Relaxed structures: Si0.5625Ge0.34375Sn0.09375/Ge on Si0.0625Ge0.9375(110)

Each layer is strained to the substrate's lattice, and an alloy is one quasirandom cell.

Bulk Si0.5625Ge0.34375Sn0.09375, strained in its (110) plane (11 Ge, 18 Si and 3 Sn atoms), relaxed in r2SCAN+rVV10:
32
Lattice="7.9719 0 0 0 11.274 0 0 0 7.9024" pbc="T T T"
Ge 1.94 4.27 0.954
Si 6.026 4.292 0.978
Ge 4.012 5.665 0.955
Si 7.944 5.682 0.985
Ge 1.99 9.913 0.987
Si 5.986 9.913 0.983
Si 4.015 11.257 1.007
Si 7.947 11.251 0.958
Si 4.002 1.439 2.827
Si 7.964 7.13 2.827
Ge 7.956 1.326 2.946
Ge 1.994 2.755 2.901
Ge 5.978 2.812 2.901
Ge 3.997 7.175 2.882
Si 1.945 8.466 2.91
Si 6.032 8.517 2.915
Si 5.985 4.072 4.937
Sn 7.952 5.669 4.936
Ge 1.872 9.758 4.946
Sn 4.006 11.25 4.92
Ge 1.984 4.044 4.968
Sn 4.004 5.642 4.973
Si 6.099 9.771 4.951
Si 7.947 11.24 4.975
Si 0.01 1.35 6.938
Ge 3.971 1.46 7.048
Si 1.941 2.751 6.97
Ge 6.032 2.805 6.967
Si 7.961 7.132 7.048
Si 4 7.182 7.003
Si 1.975 8.446 6.974
Si 6.001 8.495 6.97

A superlattice of the two layers (86 Ge, 36 Si and 6 Sn atoms), relaxed in r2SCAN:
128
Lattice="7.9719 0 0 0 11.274 0 0 0 31.8069" pbc="T T T"
Ge 1.955 4.274 1.008
Si 6.016 4.272 1.003
Ge 4.017 5.638 0.975
Si 7.942 5.654 0.966
Ge 1.994 9.92 1.001
Si 5.981 9.913 1.01
Si 7.943 11.243 0.98
Si 4.018 11.265 0.96
Si 4.003 1.43 2.8
Si 7.96 7.126 2.794
Ge 1.991 2.732 2.917
Ge 5.981 2.792 2.912
Ge 4 7.185 2.867
Si 1.942 8.461 2.906
Si 6.035 8.516 2.926
Ge 7.954 1.307 2.967
Si 5.985 4.065 4.934
Sn 7.952 5.663 4.912
Ge 1.869 9.744 4.947
Sn 4.006 11.232 4.895
Ge 1.985 4.038 4.969
Sn 4.005 5.637 4.956
Si 6.102 9.759 4.959
Si 7.947 11.225 4.987
Si 0.011 1.341 6.937
Ge 3.97 1.446 7.027
Si 1.94 2.741 6.966
Ge 6.031 2.795 6.958
Si 7.96 7.118 7.034
Si 3.999 7.168 6.997
Si 1.975 8.431 6.97
Si 6 8.48 6.967
Ge 1.94 4.257 8.85
Si 6.025 4.279 8.868
Ge 4.013 5.651 8.852
Si 7.943 5.667 8.874
Ge 1.989 9.899 8.881
Si 5.986 9.901 8.873
Si 4.014 11.245 8.892
Si 7.945 11.238 8.85
Si 4.003 1.424 10.717
Si 7.962 7.116 10.716
Ge 7.954 1.315 10.833
Ge 1.995 2.74 10.794
Ge 5.976 2.801 10.786
Ge 3.998 7.162 10.782
Si 1.943 8.449 10.798
Si 6.033 8.504 10.798
Si 5.983 4.065 12.818
Sn 7.951 5.657 12.83
Ge 1.871 9.744 12.829
Si 6.102 9.753 12.827
Sn 4.006 11.225 12.809
Ge 1.985 4.042 12.853
Sn 4.004 5.634 12.883
Si 7.949 11.222 12.852
Si 0.017 1.347 14.79
Si 1.94 2.743 14.844
Ge 6.027 2.767 14.818
Si 6.002 8.461 14.825
Ge 3.96 1.454 14.924
Si 7.967 7.13 14.938
Si 3.993 7.172 14.922
Si 1.973 8.437 14.856
Ge 0.002 0.011 16.782
Ge 1.974 4.225 16.751
Ge 5.992 4.25 16.779
Ge 0.001 5.673 16.828
Ge 3.98 5.663 16.786
Ge 1.986 9.858 16.792
Ge 5.986 9.867 16.777
Ge 3.983 11.263 16.855
Ge 0.001 1.428 18.783
Ge 3.984 1.42 18.827
Ge 1.995 2.845 18.786
Ge 5.976 2.842 18.791
Ge 3.982 7.035 18.815
Ge 0.002 7.052 18.836
Ge 1.995 8.463 18.807
Ge 5.976 8.459 18.791
Ge 0 0.018 20.791
Ge 3.987 0.019 20.825
Ge 1.993 4.234 20.804
Ge 5.98 4.233 20.808
Ge 0 5.646 20.827
Ge 3.987 5.645 20.819
Ge 1.995 9.878 20.804
Ge 5.977 9.874 20.795
Ge 0 1.414 22.806
Ge 3.987 1.419 22.824
Ge 1.992 2.829 22.808
Ge 5.981 2.83 22.813
Ge 0 7.058 22.819
Ge 3.987 7.059 22.81
Ge 1.993 8.472 22.809
Ge 5.98 8.473 22.807
Ge 0.001 0.013 24.816
Ge 3.987 0.014 24.822
Ge 1.992 4.239 24.81
Ge 5.981 4.238 24.817
Ge 0.001 5.654 24.819
Ge 3.987 5.652 24.809
Ge 1.994 9.875 24.815
Ge 5.98 9.874 24.818
Ge 0.002 1.418 26.823
Ge 3.986 1.42 26.82
Ge 1.993 2.834 26.815
Ge 5.981 2.831 26.822
Ge 0.002 7.058 26.82
Ge 3.986 7.056 26.809
Ge 1.994 8.474 26.821
Ge 5.979 8.47 26.827
Ge 3.989 0.023 28.823
Ge 7.97 0.021 28.835
Ge 1.992 4.231 28.825
Ge 5.982 4.233 28.828
Ge 3.989 5.648 28.804
Ge 7.971 5.652 28.818
Ge 1.993 9.877 28.829
Ge 5.98 9.877 28.836
Ge 3.998 1.412 30.838
Ge 1.99 2.826 30.836
Ge 7.963 7.047 30.825
Ge 3.995 7.055 30.796
Ge 1.994 8.463 30.829
Ge 7.963 1.408 30.861
Ge 5.984 2.857 30.86
Ge 5.978 8.491 30.86
